Relaxed surfaces of Tl2Au4S3 (Pmmn)

Miller indices refer to the conventional cell with roughly a = 7.6 Å, b = 12.1 Å, c = 4.8 Å. A slab's termination, or an adsorbate's site, needn't be the most stable one. Unless it was free, the lattice is the bulk crystal's, which may come from another functional.

A (001) slab (24 Au, 18 S and 12 Tl atoms), relaxed in r2SCAN:
54
Lattice="7.5745 0 0 0 12.18 0 0 0 31.9342" pbc="T T F"
S 5.681 9.135 7.412
Au 5.681 7.24 8.731
Au 5.681 11.03 8.731
Tl 0.193 9.135 9.905
Tl 3.595 9.135 9.905
S 5.681 0.803 10.007
S 5.681 5.287 10.007
Au 3.812 0.111 11.214
Au 7.55 0.111 11.214
Au 3.812 5.979 11.214
Au 7.55 5.979 11.214
S 5.681 9.135 12.038
S 1.894 6.701 12.337
S 1.894 11.569 12.337
Tl 4.018 3.045 12.57
Tl 7.344 3.045 12.57
Au 5.681 7.188 13.309
Au 5.681 11.082 13.309
Au 1.894 1.146 13.864
Au 1.894 4.944 13.864
Tl 0.209 9.135 14.613
Tl 3.578 9.135 14.613
S 5.681 0.719 14.779
S 5.681 5.371 14.779
S 1.894 3.045 15.204
Au 0 0 15.967
Au 3.787 0 15.967
Au 0 6.09 15.967
Au 3.787 6.09 15.967
S 5.681 9.135 16.73
S 1.894 6.809 17.155
S 1.894 11.461 17.155
Tl 3.996 3.045 17.321
Tl 7.365 3.045 17.321
Au 5.681 7.236 18.07
Au 5.681 11.034 18.07
Au 1.894 1.098 18.625
Au 1.894 4.992 18.625
Tl 0.23 9.135 19.364
Tl 3.557 9.135 19.364
S 5.681 0.611 19.597
S 5.681 5.479 19.597
S 1.894 3.045 19.896
Au 0.025 6.201 20.72
Au 3.762 6.201 20.72
Au 0.025 12.069 20.72
Au 3.762 12.069 20.72
S 1.894 6.893 21.928
S 1.894 11.377 21.928
Tl 3.98 3.045 22.029
Tl 7.382 3.045 22.029
Au 1.894 1.15 23.203
Au 1.894 4.94 23.203
S 1.894 3.045 24.522

A (101) slab (24 Au, 18 S and 12 Tl atoms), relaxed in r2SCAN with the first 22 atoms held:
54
Lattice="8.97 0 0 0 12.18 0 0 0 27.1776" pbc="T T F"
S 1.772 9.135 11.257
Au 3.822 0 11.56
Au 3.822 6.09 11.56
S 5.873 3.045 11.863
Au 1.078 7.208 12.351
Tl 7.529 9.135 12.425
Au 1.078 11.062 12.351
Tl 2.986 3.045 12.516
Au 7.02 0 13.589
S 0.289 0.692 13.594
S 0.289 5.398 13.594
Au 7.02 6.09 13.589
S 4.781 6.782 13.583
S 4.781 11.488 13.583
Tl 2.085 9.135 14.661
Au 3.992 1.118 14.827
Tl 6.512 3.045 14.753
Au 3.992 4.972 14.827
S 8.168 9.135 15.315
Au 1.248 0 15.618
Au 1.248 6.09 15.618
S 3.299 3.045 15.92
S 4.413 9.323 7.131
Au 3.708 7.469 8.343
Au 6.194 10.292 8.321
Au 3.446 11.104 8.302
Tl 0.689 9.042 8.492
Tl 5.002 3.24 8.759
S 2.952 5.554 9.454
S 7.428 6.752 9.546
Au 0.684 0.04 9.597
S 2.874 0.796 9.557
Au 0.666 6.068 9.578
S 7.517 11.381 9.861
Au 6.551 1.105 10.773
Tl 0.029 3.109 10.821
Au 6.582 4.991 10.76
Tl 4.666 9.064 10.787
Tl 0.404 2.974 16.391
Au 7.49 7.195 16.404
Tl 5.041 9.199 16.357
Au 7.459 11.081 16.417
S 6.524 5.291 17.317
S 6.612 0.662 17.632
Au 4.387 6.13 17.581
S 2.196 6.886 17.621
Au 4.405 12.158 17.599
S 2.118 11.644 17.723
Tl 0.069 9.33 18.419
Tl 4.382 2.952 18.686
Au 1.362 1.379 18.835
Au 7.847 4.202 18.856
Au 1.625 5.014 18.876
S 0.658 3.233 20.047

A (130) slab (48 Au, 36 S and 24 Tl atoms), relaxed in r2SCAN with the first 48 atoms held:
108
Lattice="9.6099 0 0 0 25.7821 0 0 0 25.1351" pbc="T T F"
Au 2.668 5.996 10.688
Au 7.473 5.996 10.688
Au 2.137 18.887 10.688
Au 6.942 18.887 10.688
Au 0 3.799 10.778
Au 4.805 3.799 10.778
Au 0 16.69 10.778
Au 4.805 16.69 10.778
Au 2.137 1.602 10.869
Au 6.942 1.602 10.869
Au 2.668 14.493 10.869
Au 7.473 14.493 10.869
Tl 1.255 11.743 11.581
Tl 6.06 11.743 11.581
Tl 3.549 24.634 11.581
Tl 8.354 24.634 11.581
S 1.195 5.141 12.283
S 6 5.141 12.283
S 3.61 18.032 12.283
S 8.415 18.032 12.283
S 0.843 0.691 12.568
S 5.648 0.691 12.568
Au 0 7.137 12.568
Au 4.805 7.137 12.568
S 3.962 13.582 12.568
S 8.767 13.582 12.568
Au 0 20.028 12.568
Au 4.805 20.028 12.568
S 3.61 9.133 12.853
S 8.415 9.133 12.853
S 1.195 22.024 12.853
S 6 22.024 12.853
Tl 3.549 2.531 13.554
Tl 8.354 2.531 13.554
Tl 1.255 15.422 13.554
Tl 6.06 15.422 13.554
Au 2.668 12.672 14.266
Au 7.473 12.672 14.266
Au 2.137 25.563 14.266
Au 6.942 25.563 14.266
Au 2.137 8.278 14.447
Au 6.942 8.278 14.447
Au 0 10.475 14.357
Au 4.805 10.475 14.357
Au 2.668 21.169 14.447
Au 7.473 21.169 14.447
Au 0 23.366 14.357
Au 4.805 23.366 14.357
S 3.992 11.329 7.886
S 8.946 11.367 7.93
S 5.617 24.22 7.886
S 0.664 24.258 7.93
Au 1.683 11.289 7.964
Au 7.927 24.18 7.964
Tl 6.054 4.943 8.114
Tl 1.218 4.989 8.119
Tl 3.556 17.834 8.114
Tl 8.392 17.88 8.119
Au 3.908 9.111 8.553
Au 8.656 9.178 8.614
Au 5.702 22.002 8.553
Au 0.954 22.069 8.614
S 3.751 6.785 8.749
S 5.859 19.676 8.749
S 8.524 6.841 8.757
S 1.086 19.732 8.757
Au 4.789 0.32 8.968
Au 0.016 0.455 9.018
Au 4.821 13.211 8.968
Au 9.593 13.346 9.018
S 3.678 2.367 9.304
S 8.443 2.449 9.302
S 1.167 15.34 9.302
S 5.932 15.258 9.304
Tl 1.428 8.723 10.293
Tl 6.213 8.717 10.305
Tl 3.397 21.608 10.305
Tl 8.182 21.614 10.293
Tl 3.377 5.551 14.842
Tl 8.202 5.557 14.83
Tl 1.408 18.448 14.83
Tl 6.233 18.442 14.842
S 5.972 11.825 15.833
S 1.127 11.907 15.831
S 3.638 24.716 15.833
S 8.483 24.798 15.831
Au 4.821 0.928 16.117
Au 4.788 13.819 16.117
Au 9.594 1.062 16.167
Au 0.016 13.953 16.167
S 5.891 7.433 16.379
S 1.054 7.489 16.386
S 3.719 20.324 16.379
S 8.556 20.38 16.386
Au 5.758 5.096 16.521
Au 3.851 17.987 16.521
Au 0.897 5.163 16.582
Au 8.713 18.054 16.582
Tl 3.587 9.285 17.016
Tl 8.361 9.331 17.021
Tl 1.249 22.222 17.021
Tl 6.023 22.176 17.016
S 0.812 2.945 17.249
S 5.469 2.907 17.205
Au 3.122 2.985 17.171
S 4.141 15.798 17.205
S 8.797 15.836 17.249
Au 6.488 15.876 17.171

A (121) slab (32 Au, 24 S and 16 Tl atoms), relaxed in r2SCAN with the first 32 atoms held:
72
Lattice="8.97 0 0 -3.8223 14.6357 0 0 0 27.9828" pbc="T T F"
Tl 7.232 5.883 11.507
Tl 5.263 13.15 11.583
S 2.863 1.115 11.924
Au 3.652 3.31 11.892
S 0.959 8.439 11.915
S 4.346 5.52 12.051
Au 0.624 1.694 12.303
Au 3.198 9.012 12.303
S 2.05 12.503 12.555
Au 6.566 0.077 12.714
S 7.355 2.272 12.682
S 5.437 9.584 12.691
Tl 1.133 4.873 13.023
Tl -0.836 12.14 13.099
Au 3.822 0.569 13.991
Au 3.652 6.518 14.03
Au 6.396 7.887 13.991
Au 0.17 9.255 13.953
Tl 4.659 3.633 14.884
Tl 2.689 10.9 14.96
Au 1.078 1.061 15.269
S -1.615 6.189 15.292
S 5.437 13.501 15.301
S 1.772 3.271 15.428
Au 0.624 6.762 15.68
Au 3.198 14.08 15.68
S -0.523 10.253 15.932
S 4.781 0.023 16.059
S 2.863 7.334 16.068
Au 0.17 12.463 16.09
Tl 7.529 2.623 16.399
Tl 5.56 9.891 16.476
Tl 1.208 3.425 6.822
S 0.414 0.51 8.418
Tl 0.463 7.975 8.36
S 3.493 11.025 8.425
S 5.384 3.255 8.546
Au 4.121 13.315 8.485
Au 6.084 5.467 8.61
S 6.654 7.698 8.57
Au 5.824 10.936 8.78
S -0.833 11.433 8.861
Au -1.764 13.576 9.025
Au 3.229 4.021 9.076
Au 0.359 2.571 9.492
S 1.047 4.831 9.467
Tl 3.585 7.232 9.738
Tl 1.297 14.437 9.72
Au 0.062 10.107 10.542
Au 6.413 2.746 10.589
Au 6.193 8.703 10.642
Au 2.728 11.569 10.552
Au 3.714 5.559 17.301
Au 0.991 4.209 17.392
Au 6.486 6.996 17.356
Au -2.586 12.897 17.387
Tl 2.216 1.187 18.232
Tl 0.308 8.577 18.249
S 2.729 11.182 18.248
S 4.5 3.825 18.655
Au 6.707 4.44 18.941
Au 0.593 11.745 18.943
Au 3.966 9.382 19.013
Au 3.843 13.103 18.956
S 0.02 4.755 19.436
S 5.781 7.924 19.431
Au -2.227 10.079 19.472
S -1.592 12.31 19.454
Au -0.252 2.403 19.64
Tl 5.502 0.464 19.68
Tl 3.15 5.955 20.227
S 8.29 0.254 20.295
